Relaxed structures from a DFT study of the reaction BH3(g) → BH2* + H* (dissociative adsorption; BH2 goes to the Ge atom and H to the Si atom) at two bonded surface atoms (bare Si and bare Ge) on otherwise H-covered Si(110)

They can include metastable forms and reference structures, such as a clean host or a free molecule. Learned potentials proposed many of the starting structures, and made any amorphous part.

A slab (BGeH25Si59), relaxed in r2SCAN+rVV10 with the first 24 atoms held:
86
Lattice="11.5311 0 0 0 10.8716 0 0 0 25" pbc="T T F"
H 0 0.499 6
H 3.844 0.499 6
H 7.687 0.499 6
H 1.922 3.578 6
H 5.766 3.578 6
H 9.609 3.578 6
H 0 5.934 6
H 3.844 5.934 6
H 7.687 5.934 6
H 1.922 9.014 6
H 5.766 9.014 6
H 9.609 9.014 6
Si 0 1.359 7.217
Si 3.844 1.359 7.217
Si 7.687 1.359 7.217
Si 1.922 2.718 7.217
Si 5.766 2.718 7.217
Si 9.609 2.718 7.217
Si 0 6.795 7.217
Si 3.844 6.795 7.217
Si 7.687 6.795 7.217
Si 1.922 8.154 7.217
Si 5.766 8.154 7.217
Si 9.609 8.154 7.217
Si 0 0.001 9.128
Si 7.681 0.002 9.121
Si 1.928 4.069 9.128
Si 5.763 4.072 9.139
Si 9.611 4.077 9.127
Si 0.007 5.428 9.125
Si 3.843 5.432 9.128
Si 7.686 5.431 9.129
Si 1.924 9.519 9.13
Si 5.759 9.517 9.128
Si 9.606 9.521 9.123
Si 3.844 0.011 9.15
Si 0.003 1.357 11.048
Si 7.687 1.361 11.035
Si 1.926 2.713 11.048
Si 9.61 2.716 11.043
Si 0 6.797 11.031
Si 3.836 6.801 11.038
Si 7.686 6.8 11.039
Si 9.615 8.146 11.024
Si 1.919 8.162 11.048
Si 5.76 8.15 11.039
Si 3.847 1.347 11.105
Si 5.761 2.723 11.075
Si 1.892 4.097 12.942
Si 9.644 9.485 12.946
Si 7.722 10.819 12.907
Si 0.013 -0.001 12.969
Si 5.745 4.146 12.976
Si 9.596 4.082 12.956
Si 3.805 5.464 12.968
Si 7.692 5.46 12.971
Si 11.511 5.453 12.952
Si 1.937 9.507 12.982
Si 5.788 9.485 12.97
Si 3.879 10.844 13.037
Si 5.702 2.513 14.64
Si 7.692 1.304 14.794
Si 1.885 2.752 14.839
Si 11.51 1.391 14.862
Si 9.569 2.703 14.854
Si 3.839 6.811 14.891
Si 7.699 6.807 14.892
Si 11.528 6.796 14.879
Si 1.913 8.146 14.897
Si 5.773 8.139 14.893
Si 9.618 8.15 14.879
Ge 3.706 1.233 15.074
H 7.649 0.448 16.015
H 1.856 3.632 16.046
H 0 0.53 16.084
H 5.65 3.133 16.144
H 9.527 3.555 16.08
H 3.851 5.908 16.083
H 7.707 5.909 16.089
H 11.519 5.908 16.081
H 1.898 9.024 16.106
H 5.769 9.031 16.092
H 9.623 9.046 16.075
B 4.866 2.094 16.645
H 5.655 1.412 17.218
H 4.075 2.782 17.216

A slab (BGeH25Si59), relaxed in r2SCAN+rVV10 with the first 24 atoms held:
86
Lattice="11.5311 0 0 0 10.8716 0 0 0 25" pbc="T T F"
H 0 0.499 6
H 3.844 0.499 6
H 7.687 0.499 6
H 1.922 3.578 6
H 5.766 3.578 6
H 9.609 3.578 6
H 0 5.934 6
H 3.844 5.934 6
H 7.687 5.934 6
H 1.922 9.014 6
H 5.766 9.014 6
H 9.609 9.014 6
Si 0 1.359 7.217
Si 3.844 1.359 7.217
Si 7.687 1.359 7.217
Si 1.922 2.718 7.217
Si 5.766 2.718 7.217
Si 9.609 2.718 7.217
Si 0 6.795 7.217
Si 3.844 6.795 7.217
Si 7.687 6.795 7.217
Si 1.922 8.154 7.217
Si 5.766 8.154 7.217
Si 9.609 8.154 7.217
Si 7.685 0.005 9.132
Si 1.925 4.083 9.124
Si 5.767 4.076 9.138
Si 9.609 4.078 9.129
Si 3.848 5.437 9.133
Si 7.688 5.434 9.131
Si 11.529 5.435 9.128
Si 1.919 9.512 9.129
Si 5.771 9.51 9.131
Si 9.602 9.511 9.132
Si 3.845 10.861 9.119
Si 11.527 10.87 9.13
Si 3.852 1.377 11.02
Si 7.686 1.366 11.05
Si 11.528 1.372 11.039
Si 1.921 2.725 11.042
Si 11.526 6.801 11.041
Si 1.925 8.147 11.043
Si 5.775 8.144 11.046
Si 5.771 2.733 11.078
Si 9.606 2.729 11.053
Si 3.851 6.79 11.057
Si 7.683 6.771 11.064
Si 9.601 8.153 11.054
Si 1.913 4.117 12.938
Si 3.86 10.812 12.91
Si 0.004 0.018 12.953
Si 7.694 0.024 12.974
Si 5.735 4.035 13.049
Si 9.604 4.077 12.983
Si 3.851 5.446 12.991
Si 7.671 5.423 13.007
Si 11.509 5.459 12.969
Si 1.904 9.512 12.956
Si 5.803 9.495 12.967
Si 9.612 9.532 12.96
Ge 3.969 1.658 14.523
Si 0.011 1.368 14.873
Si 7.683 1.385 14.887
Si 9.619 2.707 14.892
Si 1.901 2.755 14.867
Si 0.001 6.828 14.88
Si 3.841 6.817 14.901
Si 7.708 6.82 14.9
Si 5.773 8.146 14.894
Si 1.928 8.164 14.873
Si 9.616 8.176 14.869
Si 5.869 2.859 15.178
H 0.045 0.499 16.086
H 7.739 0.487 16.081
H 1.979 3.626 16.071
H 9.634 3.586 16.1
H -0.001 5.95 16.089
H 3.811 5.955 16.115
H 7.77 5.975 16.122
H 1.923 9.067 16.066
H 5.761 9.06 16.078
H 9.619 9.051 16.08
B 5.588 3.732 16.978
H 6.259 4.73 17.048
H 4.396 3.913 17.068
H 5.996 2.814 17.664

A slab (BGeH25Si59), relaxed in r2SCAN+rVV10 with the first 24 atoms held:
86
Lattice="11.5311 0 0 0 10.8716 0 0 0 25" pbc="T T F"
H 0 0.499 6
H 3.844 0.499 6
H 7.687 0.499 6
H 1.922 3.578 6
H 5.766 3.578 6
H 9.609 3.578 6
H 0 5.934 6
H 3.844 5.934 6
H 7.687 5.934 6
H 1.922 9.014 6
H 5.766 9.014 6
H 9.609 9.014 6
Si 0 1.359 7.217
Si 3.844 1.359 7.217
Si 7.687 1.359 7.217
Si 1.922 2.718 7.217
Si 5.766 2.718 7.217
Si 9.609 2.718 7.217
Si 0 6.795 7.217
Si 3.844 6.795 7.217
Si 7.687 6.795 7.217
Si 1.922 8.154 7.217
Si 5.766 8.154 7.217
Si 9.609 8.154 7.217
Si 3.842 0.001 9.137
Si 1.924 4.072 9.133
Si 5.764 4.088 9.119
Si 9.614 4.079 9.13
Si 0.007 5.439 9.133
Si 3.838 5.439 9.132
Si 7.691 5.436 9.128
Si 1.922 9.513 9.132
Si 5.761 9.511 9.132
Si 9.61 9.512 9.129
Si 0.001 10.87 9.13
Si 7.685 10.865 9.122
Si 7.688 1.353 11.038
Si 5.758 2.701 11.02
Si 9.612 2.707 11.039
Si 7.683 6.796 11.045
Si 9.61 8.149 11.044
Si 0.003 1.349 11.052
Si 3.839 1.346 11.074
Si 1.922 2.713 11.053
Si 0.007 6.799 11.054
Si 3.835 6.799 11.051
Si 1.927 8.176 11.066
Si 5.759 8.153 11.052
Si 5.747 4.117 12.929
Si 7.694 10.836 12.934
Si 0.006 0.003 12.983
Si 3.883 0.037 13.035
Si 1.911 4.058 12.978
Si 9.605 4.062 12.953
Si 3.808 5.45 12.976
Si 7.7 5.431 12.959
Si 11.526 5.423 12.961
Si 1.942 9.532 13.005
Si 5.763 9.499 12.983
Si 9.63 9.495 12.97
Si 5.647 2.418 14.5
Si 7.674 1.346 14.854
Si 11.509 1.373 14.892
Si 1.904 2.709 14.896
Si 9.584 2.709 14.869
Si 3.838 6.808 14.898
Si 7.681 6.785 14.873
Si 11.525 6.781 14.87
Si 1.903 8.137 14.899
Si 5.771 8.137 14.899
Si 9.606 8.125 14.88
Ge 3.768 1.228 15.233
H 7.588 0.474 16.059
H 11.499 0.494 16.1
H 1.836 3.612 16.084
H 9.552 3.579 16.083
H 3.849 5.901 16.086
H 7.686 5.888 16.069
H 11.523 5.907 16.081
H 1.842 8.987 16.119
H 5.808 9.007 16.107
H 9.604 9.002 16.089
H 3.537 10.071 17.039
B 4.061 0.279 17.099
H 5.261 0.268 17.224
H 3.479 1.102 17.771
